Relaxed structures: P4/mmm MnGa(001) on Pnma Sb2S3(100)

6 cells of MnGa(001) on 1 of Sb2S3(100), with [110] along [010]; the film is strained by −1.9% and −4.4% in the plane and +3.4% along its normal. The learned potential PET-MAD placed the film on the substrate, for up to three pairs of terminations. DFT then relaxed up to 6 Å on each side of the interface, with the rest of the substrate held and the rest of the film rigid, and the same atoms of each slab alone.

The interface (24 Ga, 24 Mn, 24 S and 16 Sb atoms), relaxed in r2SCAN+rVV10:
88
Lattice="3.8389 0 0 0 11.2201 0 0 0 50.4" pbc="T T F"
S 0.951 2.081 6.594
Sb 2.872 0.428 7.283
S 2.871 4.945 7.335
S 0.956 9.772 8.41
Sb 0.952 3.829 8.522
Sb 2.875 7.598 9.271
S 2.874 1.307 9.554
S 0.954 6.249 10.306
Sb 0.949 10.801 10.646
S 2.873 9.023 11.322
S 0.96 3.47 12.324
Sb 2.879 5.224 12.977
S 2.879 0.681 13.248
S 0.96 6.979 14.097
Sb 0.96 1.948 14.342
Sb 2.879 9.272 14.997
S 2.879 4.241 15.242
S 0.96 10.539 16.091
Sb 0.96 5.997 16.363
S 2.879 7.751 17.015
S 0.96 2.14 18.046
Sb 2.879 0.387 18.698
S 2.879 4.929 18.97
S 0.96 9.851 19.819
Sb 0.96 3.662 20.063
Sb 2.879 7.558 20.719
S 2.879 1.369 20.964
S 0.96 6.291 21.812
Sb 0.96 10.834 22.084
S 2.879 9.08 22.737
S 0.984 3.186 23.703
Sb 2.914 4.818 24.384
S 2.906 0.398 25.057
S 0.943 7.275 25.348
Sb 0.983 1.826 25.961
S 2.913 3.992 26.633
Sb 2.866 8.261 26.67
Sb 2.846 6.051 28.595
S 0.923 1.417 29.111
S 0.928 8.919 29.11
Mn 0.924 6.918 30.477
Mn 2.843 1.445 30.565
Mn 0.923 3.335 30.574
Mn 2.846 8.757 30.564
Mn 0.924 10.74 30.609
Mn 2.843 5.134 30.906
Ga 2.844 10.709 32.422
Ga 0.924 1.368 32.484
Ga 2.843 3.199 32.506
Ga 0.924 5.125 32.528
Ga 2.843 7.027 32.517
Ga 0.924 8.834 32.472
Mn 2.843 5.106 34.335
Mn 0.924 10.711 34.341
Mn 2.843 1.351 34.352
Mn 0.924 3.223 34.393
Mn 0.924 6.986 34.395
Mn 2.843 8.856 34.357
Ga 0.924 1.363 36.228
Ga 2.843 3.233 36.228
Ga 0.924 5.104 36.228
Ga 2.843 6.973 36.228
Ga 0.924 8.844 36.228
Ga 2.843 10.714 36.228
Mn 2.843 1.363 38.112
Mn 0.924 3.233 38.112
Mn 2.843 5.104 38.112
Mn 0.924 6.973 38.112
Mn 2.843 8.844 38.112
Mn 0.924 10.714 38.112
Ga 0.924 1.363 39.995
Ga 2.843 3.233 39.995
Ga 0.924 5.104 39.995
Ga 2.843 6.973 39.995
Ga 0.924 8.844 39.995
Ga 2.843 10.714 39.995
Mn 2.843 1.363 41.878
Mn 0.924 3.233 41.878
Mn 2.843 5.104 41.878
Mn 0.924 6.973 41.878
Mn 2.843 8.844 41.878
Mn 0.924 10.714 41.878
Ga 0.924 1.363 43.762
Ga 2.843 3.233 43.762
Ga 0.924 5.104 43.762
Ga 2.843 6.973 43.762
Ga 0.924 8.844 43.762
Ga 2.843 10.714 43.762

The slab of Pnma Sb2S3(100) alone (24 S and 16 Sb atoms), relaxed in r2SCAN+rVV10:
40
Lattice="3.8389 0 0 0 11.2201 0 0 0 35.84" pbc="T T F"
S 0.951 2.081 6.985
Sb 2.872 0.428 7.674
S 2.871 4.945 7.726
S 0.956 9.772 8.802
Sb 0.952 3.829 8.913
Sb 2.875 7.598 9.662
S 2.874 1.307 9.945
S 0.954 6.249 10.697
Sb 0.949 10.801 11.037
S 2.873 9.023 11.713
S 0.96 3.47 12.715
Sb 2.879 5.224 13.368
S 2.879 0.681 13.639
S 0.96 6.979 14.488
Sb 0.96 1.948 14.733
Sb 2.879 9.272 15.389
S 2.879 4.241 15.633
S 0.96 10.539 16.482
Sb 0.96 5.997 16.754
S 2.879 7.751 17.406
S 0.96 2.14 18.437
Sb 2.879 0.387 19.089
S 2.879 4.929 19.361
S 0.96 9.851 20.209
Sb 0.96 3.662 20.454
Sb 2.879 7.558 21.11
S 2.879 1.369 21.355
S 0.96 6.291 22.204
Sb 0.96 10.834 22.475
S 2.879 9.08 23.128
S 0.966 3.419 24.126
Sb 2.888 5.198 24.798
S 2.887 0.643 25.14
S 0.966 6.92 25.895
Sb 0.966 1.989 26.174
Sb 2.883 9.429 26.932
S 2.887 4.167 27.033
S 0.962 10.558 28.108
Sb 0.964 6.032 28.164
S 2.879 7.686 28.855

The strained slab of P4/mmm MnGa(001) alone (24 Ga and 24 Mn atoms), relaxed in r2SCAN+rVV10:
48
Lattice="3.8389 0 0 0 11.2201 0 0 0 26.88" pbc="T T F"
Mn 2.844 1.329 6.855
Mn 0.925 3.199 6.855
Mn 2.844 5.069 6.855
Mn 0.925 6.939 6.855
Mn 2.844 8.809 6.855
Mn 0.925 10.679 6.855
Ga 0.924 1.329 8.762
Ga 2.844 3.199 8.762
Ga 0.924 5.069 8.762
Ga 2.844 6.939 8.762
Ga 0.924 8.809 8.762
Ga 2.844 10.68 8.762
Mn 2.844 1.329 10.628
Mn 0.924 3.199 10.628
Mn 2.844 5.069 10.628
Mn 0.924 6.939 10.628
Mn 2.844 8.809 10.628
Mn 0.924 10.679 10.628
Ga 0.924 1.329 12.498
Ga 2.844 3.199 12.498
Ga 0.924 5.069 12.498
Ga 2.844 6.939 12.498
Ga 0.924 8.809 12.498
Ga 2.844 10.679 12.498
Mn 2.844 1.329 14.382
Mn 0.924 3.199 14.382
Mn 2.844 5.069 14.382
Mn 0.924 6.939 14.382
Mn 2.844 8.809 14.382
Mn 0.924 10.679 14.382
Ga 0.924 1.329 16.265
Ga 2.844 3.199 16.265
Ga 0.924 5.069 16.265
Ga 2.844 6.939 16.265
Ga 0.924 8.809 16.265
Ga 2.844 10.679 16.265
Mn 2.844 1.329 18.148
Mn 0.924 3.199 18.148
Mn 2.844 5.069 18.148
Mn 0.924 6.939 18.148
Mn 2.844 8.809 18.148
Mn 0.924 10.679 18.148
Ga 0.924 1.329 20.032
Ga 2.844 3.199 20.032
Ga 0.924 5.069 20.032
Ga 2.844 6.939 20.032
Ga 0.924 8.809 20.032
Ga 2.844 10.679 20.032
